Relaxed structures from a DFT study of F on O's site next to a vacancy of Ge in GeO2 (P3121)

They can include metastable forms and reference structures, such as a clean host or a free molecule. Learned potentials proposed many of the starting structures, and made any amorphous part.

A periodic cell (FGe41O83, net moment 1 μB), relaxed in HSE06:
125
Lattice="-2.533 4.3873 -11.3955 12.6649 -4.3873 0 -10.1319 -8.7745 0" pbc="T T T"
Ge 3.928 -2.039 -11.376
Ge 1.441 2.371 -11.387
Ge -1.229 -1.897 -11.342
O -9.296 -4.858 -10.869
O 0.758 -4.835 -10.858
O -6.797 -0.577 -10.784
O 3.366 -0.492 -10.81
O -1.912 -0.374 -10.824
O -4.116 -5.292 -10.568
O 6.957 0.636 -10.537
O -6.223 -3.314 -10.193
O 1.319 -7.481 -10.083
O -1.289 -3.058 -10.036
O 3.858 -3.135 -10.024
O 8.893 -1.661 -9.998
O 1.31 1.266 -10.046
O -4.217 1.356 -9.968
Ge -5.228 -4.538 -9.474
Ge 4.847 -4.45 -9.476
Ge -10.306 -4.374 -9.531
Ge -0.27 -4.375 -9.523
Ge 2.32 -0.035 -9.493
Ge -2.938 0.159 -9.504
Ge 7.655 -0.48 -9.415
O -1.263 -5.712 -9.004
O 3.777 -5.719 -8.965
O 1.288 -1.333 -8.977
O -3.881 -1.213 -8.969
O -1.176 3.105 -8.988
O -6.349 -5.723 -8.878
O 6.292 -1.349 -8.787
O -1.642 -8.39 -8.154
O -4.3 -3.885 -8.154
O -1.905 0.59 -8.171
O 5.79 -4.029 -8.068
O -9.358 -3.929 -8.137
O 0.705 -3.925 -8.146
O 3.265 0.414 -8.099
Ge -1.146 -6.806 -7.649
Ge 3.888 -6.779 -7.586
Ge 1.342 -2.403 -7.602
Ge -3.738 -2.326 -7.632
Ge -1.186 2.067 -7.606
Ge -6.257 -6.834 -7.544
Ge 6.39 -2.507 -7.49
O -4.603 -7.062 -7.06
O 0.492 -6.964 -7.087
O -7.132 -2.608 -7.074
O -2.102 -2.562 -7.08
O 2.962 -2.658 -7.02
O 8.045 -2.687 -6.982
O 0.423 1.764 -7.016
O 0.441 -10.453 -6.264
O -2.068 -6.202 -6.296
O 0.441 -1.741 -6.266
O -7.143 -6.203 -6.19
O 3.007 -6.142 -6.226
O -4.622 -1.736 -6.248
O 5.506 -1.875 -6.136
Ge -8.793 -6.38 -5.674
Ge -3.69 -6.428 -5.716
Ge 1.36 -6.354 -5.709
Ge 6.413 -6.376 -5.705
Ge -1.192 -1.97 -5.719
Ge 3.847 -2.036 -5.654
Ge 8.969 -1.991 -5.675
O -1.798 -9.237 -5.151
O -4.314 -4.89 -5.193
O 0.762 -4.814 -5.168
O 3.295 -0.465 -5.154
O -1.783 -0.434 -5.168
O 3.345 -9.197 -5.142
O 5.792 -4.857 -5.129
O 1.267 -7.455 -4.36
O -6.341 -3.113 -4.378
O -8.887 -7.482 -4.325
O -3.78 -7.486 -4.332
O -1.252 -3.051 -4.345
O 3.752 -3.111 -4.285
O 8.917 -3.05 -4.294
Ge -5.326 -4.419 -3.854
Ge -2.749 -8.769 -3.771
Ge 2.321 -8.722 -3.809
Ge 4.822 -4.381 -3.759
Ge 9.925 -4.369 -3.783
Ge -0.214 -4.34 -3.803
Ge 2.309 0.025 -3.802
O 1.344 -10.079 -3.339
O -6.346 -5.709 -3.294
O 8.887 -5.669 -3.271
O -1.241 -5.639 -3.277
O 1.32 -1.306 -3.279
O 3.794 -5.664 -3.201
O 6.395 -1.296 -3.185
O -4.366 -3.94 -2.485
O 0.8 -3.902 -2.451
O -6.841 -8.3 -2.436
O -1.736 -8.275 -2.442
O 3.235 -8.256 -2.401
O 5.853 -3.926 -2.432
O 10.948 -3.915 -2.45
Ge 1.46 -11.147 -1.971
Ge -3.715 -2.42 -1.951
Ge -6.223 -6.762 -1.911
Ge -1.14 -6.727 -1.922
Ge 1.494 -2.4 -1.944
Ge 6.509 -2.421 -1.859
Ge 3.846 -6.73 -1.826
O -2.016 -2.64 -1.502
O 3.085 -11.373 -1.4
O -4.583 -7.009 -1.395
O 3.116 -2.65 -1.378
O 5.479 -7.01 -1.295
O 0.483 -6.926 -1.347
O 8.134 -2.734 -1.338
O 0.548 -10.48 -0.649
O -2.051 -6.141 -0.561
F 0.669 -1.739 -0.607
O 8.093 -6.243 -0.55
O -7.091 -6.108 -0.547
O 2.949 -6.055 -0.487
O 5.627 -1.804 -0.488
Ge -0.96 -11.058 -0.011
Ge 3.935 -10.741 -0.014
Ge -3.666 -6.467 -0.018

A periodic cell (FGe41O83, charge -1), relaxed in HSE06:
125
Lattice="-2.533 4.3873 -11.3955 12.6649 -4.3873 0 -10.1319 -8.7745 0" pbc="T T T"
Ge 1.323 -6.368 -11.371
Ge -6.194 -2.057 -11.359
Ge 1.08 2.408 -11.373
Ge -3.681 -6.614 -11.256
O 7.498 0.58 -11.051
O -4.404 -4.953 -10.944
O -6.791 -0.502 -10.855
O -1.789 -0.455 -10.861
O 3.401 -0.478 -10.872
O 0.763 -4.816 -10.826
O -9.301 -4.786 -10.69
O 3.864 -3.11 -10.09
O 1.24 1.21 -10.119
O 1.241 -7.45 -10.003
O -6.23 -3.084 -9.967
O -1.237 -3.044 -10.049
F -3.73 1.243 -9.926
Ge 2.35 -0.004 -9.559
O -4.215 -7.096 -9.541
Ge -5.249 -4.475 -9.528
Ge -0.24 -4.351 -9.482
Ge 4.893 -4.385 -9.512
Ge -2.724 -0.049 -9.459
Ge -10.389 -4.327 -9.416
Ge 7.024 0.311 -9.405
O 1.342 -1.311 -8.997
O 6.276 -1.21 -8.969
O 3.888 -5.685 -8.939
O -1.262 -5.638 -8.926
O -3.77 -1.328 -8.946
O -1.246 3.096 -8.948
O -6.428 -5.557 -8.827
O -1.861 -8.267 -8.172
O -4.217 -4.004 -8.178
O 5.856 -3.862 -8.161
O 3.281 0.493 -8.176
O 0.768 -3.896 -8.136
O -1.724 0.455 -8.132
O -9.457 -3.86 -8.028
Ge -6.204 -6.767 -7.604
Ge -1.194 -6.773 -7.599
Ge 3.926 -6.741 -7.555
Ge -3.672 -2.463 -7.623
Ge 1.396 -2.363 -7.613
Ge 6.418 -2.304 -7.627
Ge -1.155 2.009 -7.59
O 0.444 -7.061 -7.069
O -2.022 -2.619 -7.095
O 8.052 -2.57 -7.094
O -7.136 -2.685 -6.98
O 3.019 -2.613 -7.045
O 0.477 1.798 -7.041
O -4.644 -7.115 -6.916
O 2.983 -6.055 -6.259
O -4.561 -1.84 -6.257
O 0.486 -1.735 -6.264
O -7.102 -6.205 -6.205
O -2.077 -6.165 -6.222
O 10.592 -1.772 -6.243
O 5.527 -1.737 -6.231
Ge -8.74 -6.367 -5.686
Ge 1.359 -6.398 -5.74
Ge 6.485 -6.441 -5.669
Ge -1.148 -1.99 -5.727
Ge 3.901 -2 -5.672
Ge 8.951 -2.007 -5.717
Ge -3.694 -6.437 -5.634
O 0.671 -4.885 -5.24
O 5.859 -4.894 -5.182
O -1.739 -0.454 -5.176
O -1.772 -9.253 -5.147
O 3.36 -9.2 -5.144
O -4.271 -4.884 -5.108
O 3.244 -0.506 -5.083
O 1.329 -7.451 -4.357
O -1.278 -3.105 -4.391
O 8.844 -3.146 -4.402
O -3.762 -7.514 -4.265
O -8.864 -7.444 -4.322
O -6.218 -3.088 -4.268
O 3.833 -3.124 -4.342
Ge -0.305 -4.452 -3.87
Ge -2.738 -8.827 -3.758
Ge 2.349 -8.746 -3.796
Ge 4.857 -4.435 -3.835
Ge 9.952 -4.351 -3.811
Ge 2.236 0.007 -3.754
Ge -5.192 -4.385 -3.717
O 1.326 -10.037 -3.294
O -1.299 -5.751 -3.296
O 3.834 -5.731 -3.292
O -6.244 -5.653 -3.16
O 6.411 -1.377 -3.232
O -3.631 -1.315 -3.214
O 1.129 -1.222 -3.232
O 0.742 -3.951 -2.571
O 5.816 -3.998 -2.463
O 10.898 -3.802 -2.486
O -1.718 -8.356 -2.436
O -6.9 -8.298 -2.402
O 3.326 -8.3 -2.417
O -4.127 -3.934 -2.415
Ge 1.266 -11.04 -1.853
Ge -1.148 -6.81 -1.908
Ge 3.954 -6.767 -1.893
Ge 6.354 -2.453 -1.852
Ge -3.457 -2.41 -1.873
Ge 0.815 -2.34 -1.931
Ge -6.232 -6.792 -1.841
O -1.774 -2.922 -1.463
O 0.51 -6.952 -1.402
O 5.598 -6.988 -1.37
O 2.891 -11.36 -1.279
O -4.618 -7.09 -1.275
O -0.799 -1.882 -1.251
O 7.862 -2.795 -1.12
O 2.147 -2.368 -0.83
O 5.092 -1.802 -0.844
O 0.245 -10.238 -0.721
O -2.05 -6.183 -0.563
O 3.033 -6.109 -0.561
O -7.17 -6.156 -0.518
O 8.224 -6.249 -0.538
Ge 1.393 -6.358 -0.026
Ge 6.562 -6.395 -0.038

A periodic cell (FGe41O83, net moment 1 μB), relaxed in DD-r2SCAN (33.9% exact exchange):
125
Lattice="-2.4979 4.3265 -11.2657 12.4895 -4.3265 0 -9.9916 -8.653 0" pbc="T T T"
Ge 1.444 2.346 -11.257
Ge 3.918 -2.002 -11.244
Ge -1.181 -1.865 -11.22
O -9.158 -4.781 -10.746
O 0.764 -4.751 -10.739
O -6.692 -0.559 -10.673
O 3.342 -0.475 -10.689
O -1.869 -0.359 -10.716
O -4.066 -5.197 -10.478
O 6.875 0.66 -10.394
O -6.135 -3.249 -10.056
O 1.304 -7.366 -9.969
O 8.726 -1.656 -9.973
O 3.816 -3.084 -9.905
O -1.268 -3.01 -9.924
O 1.302 1.251 -9.929
O -4.181 1.311 -9.839
Ge -5.16 -4.482 -9.365
Ge 4.785 -4.398 -9.37
Ge -10.169 -4.318 -9.423
Ge -0.269 -4.323 -9.418
Ge 2.292 -0.046 -9.386
Ge -2.897 0.146 -9.411
Ge 7.547 -0.488 -9.32
O -1.24 -5.661 -8.918
O 3.736 -5.668 -8.874
O 1.275 -1.34 -8.884
O -3.816 -1.223 -8.883
O -1.166 3.045 -8.896
O -6.255 -5.675 -8.786
O 6.202 -1.352 -8.694
O -1.599 -8.312 -8.062
O -4.235 -3.856 -8.05
O -1.88 0.562 -8.081
O 5.714 -3.996 -7.967
O -9.232 -3.897 -8.035
O 0.69 -3.893 -8.044
O 3.22 0.381 -7.994
Ge -1.107 -6.74 -7.572
Ge -6.152 -6.763 -7.454
Ge 3.856 -6.705 -7.499
Ge 1.339 -2.39 -7.514
Ge -3.664 -2.312 -7.548
Ge -1.151 2.018 -7.525
Ge 6.314 -2.488 -7.4
O -4.509 -6.97 -6.986
O 0.518 -6.874 -7.016
O -7.004 -2.584 -6.993
O -2.042 -2.531 -7.002
O 2.947 -2.631 -6.945
O 7.96 -2.644 -6.916
O 0.448 1.735 -6.947
O 0.466 -10.315 -6.19
O -2.006 -6.125 -6.228
O 2.996 -6.049 -6.155
O -4.527 -1.706 -6.178
O 0.464 -1.721 -6.184
O -7.015 -6.122 -6.111
O 5.451 -1.849 -6.057
Ge -3.614 -6.325 -5.655
Ge 1.361 -6.248 -5.651
Ge -8.654 -6.28 -5.611
Ge 6.347 -6.273 -5.641
Ge 3.805 -1.998 -5.587
Ge -1.157 -1.931 -5.649
Ge 8.863 -1.949 -5.616
O -1.771 -9.092 -5.105
O 3.307 -9.05 -5.097
O -4.242 -4.804 -5.143
O 5.718 -4.772 -5.08
O 0.752 -4.727 -5.121
O 3.235 -0.451 -5.095
O -1.757 -0.411 -5.112
O -8.768 -7.36 -4.267
O -3.722 -7.363 -4.277
O 1.26 -7.326 -4.304
O -6.237 -3.048 -4.316
O -1.235 -2.993 -4.28
O 3.698 -3.057 -4.226
O 8.789 -2.993 -4.244
Ge 2.297 -8.591 -3.77
Ge -5.241 -4.354 -3.809
Ge -0.213 -4.282 -3.759
Ge -2.714 -8.648 -3.731
Ge 4.755 -4.321 -3.717
Ge 9.783 -4.302 -3.736
Ge 2.262 0.024 -3.748
O 1.334 -9.943 -3.316
O -6.244 -5.639 -3.258
O -1.22 -5.58 -3.248
O 3.753 -5.606 -3.171
O 8.769 -5.599 -3.226
O 1.286 -1.291 -3.22
O 6.306 -1.291 -3.159
O -4.279 -3.9 -2.452
O -6.739 -8.198 -2.403
O -1.7 -8.183 -2.413
O 3.213 -8.16 -2.371
O 0.797 -3.869 -2.418
O 5.779 -3.887 -2.398
O 10.801 -3.861 -2.417
Ge 1.472 -10.993 -1.959
Ge -6.106 -6.682 -1.89
Ge -1.094 -6.655 -1.905
Ge -3.617 -2.402 -1.923
Ge 1.481 -2.383 -1.907
Ge 3.832 -6.654 -1.803
Ge 6.443 -2.398 -1.842
O -1.92 -2.636 -1.527
O 3.084 -11.207 -1.399
O -4.479 -6.921 -1.388
O 0.522 -6.832 -1.35
O 3.097 -2.613 -1.366
O 5.458 -6.908 -1.291
O 8.059 -2.692 -1.342
O 0.586 -10.324 -0.641
F 0.696 -1.732 -0.561
O -4.411 -10.433 -0.479
O 8.045 -6.169 -0.522
O -1.979 -6.077 -0.543
O -6.951 -6.023 -0.533
O 2.954 -5.98 -0.473
Ge -0.917 -10.884 -0.021
Ge 3.911 -10.577 -0.017
Ge -3.586 -6.372 -0.016

A periodic cell (FGe41O83, charge -1), relaxed in DD-r2SCAN (33.9% exact exchange):
125
Lattice="-2.4979 4.3265 -11.2657 12.4895 -4.3265 0 -9.9916 -8.653 0" pbc="T T T"
Ge 1.307 -6.246 -11.253
Ge -6.109 -2.017 -11.242
Ge 1.071 2.404 -11.242
Ge -3.617 -6.515 -11.145
O 7.412 0.571 -10.941
O -4.353 -4.881 -10.834
O -1.805 -0.41 -10.773
O 3.332 -0.448 -10.759
O 0.729 -4.713 -10.728
O -6.715 -0.481 -10.748
O -9.197 -4.681 -10.588
O 3.79 -3.049 -9.972
O 1.202 1.226 -9.988
O 1.21 -7.303 -9.887
O -6.161 -3.033 -9.862
O -1.242 -2.963 -9.943
F -3.756 1.242 -9.811
O -4.169 -7.013 -9.462
Ge 2.291 0.006 -9.453
Ge -5.201 -4.418 -9.434
Ge -0.271 -4.274 -9.393
Ge 4.798 -4.325 -9.415
Ge -2.735 -0.029 -9.38
Ge -10.27 -4.244 -9.314
Ge 6.92 0.286 -9.321
O -1.271 -5.564 -8.853
O 3.814 -5.624 -8.856
O -3.741 -1.32 -8.87
O 1.3 -1.3 -8.91
O 6.171 -1.214 -8.884
O -1.244 3.055 -8.87
O -6.36 -5.501 -8.75
O -1.849 -8.166 -8.09
O -4.178 -3.962 -8.093
O 0.732 -3.851 -8.053
O 5.753 -3.829 -8.068
O -1.736 0.454 -8.065
O 3.221 0.47 -8.078
O -9.341 -3.817 -7.931
Ge -3.621 -2.436 -7.555
Ge -6.122 -6.683 -7.524
Ge -1.18 -6.685 -7.536
Ge 3.874 -6.655 -7.475
Ge 1.371 -2.34 -7.538
Ge 6.327 -2.289 -7.549
Ge -1.145 1.98 -7.523
O 0.447 -6.952 -7.017
O -1.985 -2.581 -7.037
O 2.982 -2.576 -6.982
O 7.947 -2.542 -7.027
O 0.473 1.778 -6.979
O -4.568 -7.004 -6.856
O -7.024 -2.638 -6.913
O -2.037 -6.076 -6.162
O 2.952 -5.96 -6.19
O -4.482 -1.808 -6.192
O 0.486 -1.706 -6.196
O 5.456 -1.708 -6.167
O 10.45 -1.737 -6.182
O -6.999 -6.108 -6.137
Ge 1.336 -6.286 -5.692
Ge 8.826 -1.964 -5.662
Ge -1.138 -1.946 -5.673
Ge -8.626 -6.257 -5.633
Ge -3.64 -6.327 -5.579
Ge 6.403 -6.329 -5.612
Ge 3.842 -1.955 -5.619
O 0.639 -4.794 -5.205
O -1.776 -9.108 -5.112
O 3.295 -9.046 -5.102
O -4.219 -4.792 -5.062
O 5.773 -4.799 -5.135
O -1.74 -0.428 -5.138
O 3.175 -0.481 -5.039
O -8.764 -7.319 -4.279
O 1.284 -7.325 -4.318
O 3.76 -3.063 -4.298
O 8.707 -3.079 -4.348
O -1.283 -3.041 -4.344
O -3.73 -7.39 -4.22
O -6.142 -3.02 -4.22
Ge 2.287 -8.613 -3.765
Ge -0.33 -4.388 -3.841
Ge 4.766 -4.368 -3.803
Ge 9.792 -4.288 -3.773
Ge -2.73 -8.704 -3.729
Ge -5.139 -4.316 -3.681
Ge 2.171 0.011 -3.721
O 1.284 -9.904 -3.279
O -1.305 -5.683 -3.278
O 3.768 -5.67 -3.28
O 6.292 -1.367 -3.211
O -3.59 -1.31 -3.181
O 1.075 -1.211 -3.211
O -6.172 -5.585 -3.146
O 0.711 -3.911 -2.551
O 10.739 -3.759 -2.461
O -1.71 -8.257 -2.42
O -6.83 -8.192 -2.378
O 3.252 -8.19 -2.391
O -4.087 -3.889 -2.382
O 5.704 -3.95 -2.429
Ge -1.134 -6.729 -1.903
Ge 3.892 -6.677 -1.88
Ge 0.799 -2.319 -1.914
Ge 1.255 -10.89 -1.846
Ge -6.149 -6.706 -1.833
Ge -3.412 -2.385 -1.845
Ge 6.27 -2.427 -1.837
O -1.751 -2.9 -1.455
O 5.52 -6.89 -1.361
O 0.51 -6.85 -1.409
O 2.87 -11.189 -1.287
O -4.547 -6.992 -1.28
O -0.779 -1.885 -1.197
O 7.786 -2.749 -1.148
O 2.155 -2.322 -0.872
O 5.063 -1.779 -0.791
O 0.27 -10.086 -0.706
O -2.012 -6.101 -0.562
O 2.991 -5.998 -0.565
O 8.11 -6.153 -0.528
O -7.058 -6.054 -0.517
Ge 6.462 -6.287 -0.041
Ge 1.363 -6.235 -0.044

A periodic cell (FGe41O83, net moment 1 μB), relaxed in r2SCAN:
125
Lattice="-2.4937 4.3191 -11.3492 12.4683 -4.3191 0 -9.9746 -8.6383 0" pbc="T T T"
Ge 3.924 -1.994 -11.328
Ge -1.17 -1.857 -11.309
Ge 1.449 2.352 -11.339
O -9.135 -4.728 -10.85
O 0.766 -4.703 -10.841
O -6.679 -0.5 -10.787
O 3.336 -0.438 -10.799
O -1.849 -0.315 -10.83
O -4.062 -5.04 -10.665
O 6.686 0.75 -10.338
O -6.195 -3.196 -10.069
O 8.708 -1.585 -10.06
O 1.257 -7.341 -10.021
O 3.768 -3.061 -9.952
O -1.3 -2.984 -9.972
O -4.202 1.334 -10.017
O 1.273 1.274 -9.973
Ge -10.16 -4.31 -9.495
Ge -0.275 -4.311 -9.486
Ge 2.287 -0.045 -9.455
Ge -2.904 0.16 -9.506
Ge -5.156 -4.447 -9.449
Ge 4.765 -4.392 -9.442
Ge 7.474 -0.452 -9.37
O -1.279 -5.658 -8.999
O 3.703 -5.689 -8.965
O 1.241 -1.349 -8.966
O -3.848 -1.225 -8.987
O -1.189 3.008 -9.001
O -6.228 -5.708 -8.91
O 6.128 -1.369 -8.764
O -1.609 -8.317 -8.078
O -9.221 -3.935 -8.067
O -4.215 -3.877 -8.093
O 0.697 -3.924 -8.08
O -1.895 0.527 -8.127
O 5.705 -4.041 -8.005
O 3.228 0.339 -8.031
Ge -1.105 -6.719 -7.616
Ge 3.857 -6.708 -7.551
Ge 1.348 -2.392 -7.566
Ge -3.648 -2.299 -7.615
Ge -1.143 2.003 -7.588
Ge -6.116 -6.76 -7.522
Ge 6.301 -2.504 -7.448
O -4.451 -6.972 -7.055
O 0.551 -6.879 -7.091
O -6.958 -2.618 -7.06
O -1.999 -2.535 -7.085
O 7.982 -2.663 -7.008
O 2.984 -2.649 -7.019
O 0.482 1.695 -7.031
O 0.501 -10.28 -6.217
O -6.967 -6.075 -6.162
O -1.959 -6.069 -6.231
O 3.026 -6.019 -6.176
O -4.483 -1.678 -6.206
O 0.504 -1.703 -6.198
O 5.483 -1.838 -6.063
Ge -8.628 -6.267 -5.669
Ge -3.597 -6.295 -5.685
Ge 6.345 -6.26 -5.682
Ge 1.365 -6.232 -5.689
Ge -1.147 -1.922 -5.688
Ge 8.853 -1.95 -5.665
Ge 3.807 -1.993 -5.622
O -1.77 -9.05 -5.171
O 3.294 -9.008 -5.164
O -4.234 -4.748 -5.192
O 0.749 -4.685 -5.173
O -1.748 -0.373 -5.17
O 3.241 -0.413 -5.154
O 5.715 -4.726 -5.143
O -8.778 -7.332 -4.288
O -3.745 -7.329 -4.282
O 1.223 -7.304 -4.312
O -6.259 -3.02 -4.314
O -1.271 -2.976 -4.286
O 8.734 -2.987 -4.261
O 3.658 -3.042 -4.231
Ge -2.72 -8.64 -3.763
Ge 2.282 -8.588 -3.797
Ge -5.246 -4.346 -3.822
Ge -0.225 -4.281 -3.776
Ge 9.755 -4.308 -3.76
Ge 2.254 0.022 -3.777
Ge 4.744 -4.321 -3.743
O 1.285 -9.945 -3.345
O -6.273 -5.657 -3.306
O -1.257 -5.595 -3.282
O 8.732 -5.63 -3.262
O 1.249 -1.31 -3.272
O 3.719 -5.626 -3.223
O 6.244 -1.308 -3.215
O -6.724 -8.232 -2.395
O -1.691 -8.225 -2.411
O 3.219 -8.199 -2.371
O -4.29 -3.944 -2.419
O 0.801 -3.904 -2.408
O 5.78 -3.926 -2.392
O 10.784 -3.907 -2.407
Ge 1.477 -10.997 -1.968
Ge -6.092 -6.684 -1.901
Ge -1.09 -6.668 -1.912
Ge -3.586 -2.428 -1.918
Ge 1.481 -2.384 -1.921
Ge 6.435 -2.399 -1.863
Ge 3.839 -6.661 -1.82
O -1.877 -2.687 -1.54
O 3.123 -11.213 -1.439
O -4.439 -6.937 -1.416
O 0.556 -6.852 -1.383
O 8.085 -2.684 -1.392
O 3.121 -2.634 -1.389
O 5.491 -6.927 -1.329
O 0.64 -10.337 -0.585
F 0.703 -1.701 -0.56
O -4.369 -10.392 -0.464
O -1.942 -6.073 -0.509
O 8.077 -6.137 -0.492
O -6.904 -5.998 -0.509
O 2.988 -5.959 -0.458
Ge -0.933 -10.816 -0.016
Ge 3.907 -10.554 -0.017
Ge -3.585 -6.349 -0.009

A periodic cell (FGe41O83, charge -1), relaxed in r2SCAN:
125
Lattice="-2.4937 4.3191 -11.3492 12.4683 -4.3191 0 -9.9746 -8.6383 0" pbc="T T T"
Ge 1.314 -6.226 -11.338
Ge -6.094 -2.004 -11.328
Ge 1.113 2.413 -11.328
Ge -3.586 -6.507 -11.233
O 7.463 0.566 -11.006
O -4.335 -4.853 -10.928
O -1.812 -0.363 -10.877
O 3.325 -0.406 -10.858
O 0.717 -4.666 -10.845
O -6.698 -0.439 -10.846
O -9.229 -4.631 -10.727
O 3.749 -3.025 -10.017
O -1.287 -2.939 -9.998
O 1.172 1.257 -10.019
O 1.169 -7.256 -9.927
O -6.194 -3.02 -9.924
F -3.785 1.265 -9.862
O -4.207 -7.031 -9.555
Ge -5.21 -4.419 -9.508
Ge -0.29 -4.27 -9.472
Ge 4.78 -4.322 -9.48
Ge 2.278 0.008 -9.515
Ge -10.271 -4.234 -9.387
Ge -2.75 -0.026 -9.448
Ge 6.907 0.262 -9.388
O 3.765 -5.639 -8.951
O -3.783 -1.333 -8.959
O 1.256 -1.315 -9.002
O 6.142 -1.261 -8.975
O -1.281 3.029 -8.966
O -1.317 -5.576 -8.949
O -6.407 -5.506 -8.835
O -1.856 -8.196 -8.11
O -4.191 -3.991 -8.123
O 0.729 -3.89 -8.103
O 5.74 -3.879 -8.091
O -1.734 0.414 -8.1
O 3.213 0.422 -8.1
O -9.31 -3.86 -7.984
Ge -6.111 -6.679 -7.582
Ge -1.182 -6.681 -7.591
Ge -3.627 -2.436 -7.608
Ge 1.366 -2.349 -7.6
Ge 6.323 -2.31 -7.595
Ge -1.139 1.97 -7.581
Ge 3.871 -6.656 -7.535
O 0.47 -6.971 -7.096
O -1.961 -2.596 -7.113
O 3.005 -2.594 -7.064
O 7.969 -2.574 -7.086
O 0.505 1.756 -7.055
O -6.976 -2.638 -6.985
O -4.524 -7.007 -6.937
O 0.492 -10.339 -6.208
O -6.95 -6.075 -6.157
O -2.005 -6.033 -6.186
O 2.972 -5.94 -6.218
O -4.444 -1.767 -6.209
O 0.51 -1.69 -6.223
O 5.478 -1.692 -6.185
Ge 1.33 -6.276 -5.738
Ge -8.605 -6.232 -5.676
Ge -1.141 -1.935 -5.718
Ge 3.831 -1.941 -5.666
Ge 8.818 -1.945 -5.698
Ge -3.635 -6.299 -5.621
Ge 6.391 -6.29 -5.644
O 0.625 -4.753 -5.282
O -1.78 -9.046 -5.173
O 3.291 -8.982 -5.168
O 5.766 -4.731 -5.17
O -1.739 -0.385 -5.199
O -4.214 -4.734 -5.122
O 3.174 -0.427 -5.116
O -1.323 -3.019 -4.355
O -8.777 -7.275 -4.284
O 1.233 -7.299 -4.328
O 3.694 -3.032 -4.306
O 8.668 -3.036 -4.339
O -3.771 -7.355 -4.232
O -6.169 -2.983 -4.223
Ge -0.347 -4.388 -3.882
Ge -2.747 -8.685 -3.758
Ge 2.272 -8.599 -3.796
Ge 4.731 -4.343 -3.815
Ge 9.768 -4.276 -3.797
Ge 2.166 0.018 -3.755
Ge -5.141 -4.296 -3.705
O 1.263 -9.925 -3.34
O -1.349 -5.695 -3.327
O 3.726 -5.681 -3.327
O 6.233 -1.378 -3.256
O 1.043 -1.22 -3.273
O -6.205 -5.58 -3.196
O -3.629 -1.32 -3.23
O 0.728 -3.956 -2.576
O -1.716 -8.284 -2.413
O -6.806 -8.217 -2.378
O 3.24 -8.214 -2.385
O -4.083 -3.912 -2.368
O 5.638 -3.949 -2.386
O 10.73 -3.809 -2.443
Ge 1.274 -10.888 -1.865
Ge -6.133 -6.695 -1.851
Ge -1.132 -6.727 -1.919
Ge 3.884 -6.671 -1.892
Ge -3.4 -2.376 -1.855
Ge 0.841 -2.341 -1.943
Ge 6.282 -2.415 -1.836
O -1.724 -2.93 -1.453
O 0.542 -6.854 -1.449
O 5.537 -6.905 -1.389
O 2.917 -11.208 -1.326
O -4.499 -6.988 -1.327
O 7.845 -2.769 -1.219
O -0.722 -1.898 -1.135
O 2.294 -2.408 -1.002
O 0.315 -10.036 -0.706
O 5.175 -1.709 -0.684
O -1.97 -6.072 -0.538
O 8.125 -6.106 -0.504
O -7.005 -6.018 -0.494
O 3.013 -5.962 -0.544
Ge 6.452 -6.269 -0.036
Ge 1.357 -6.211 -0.046
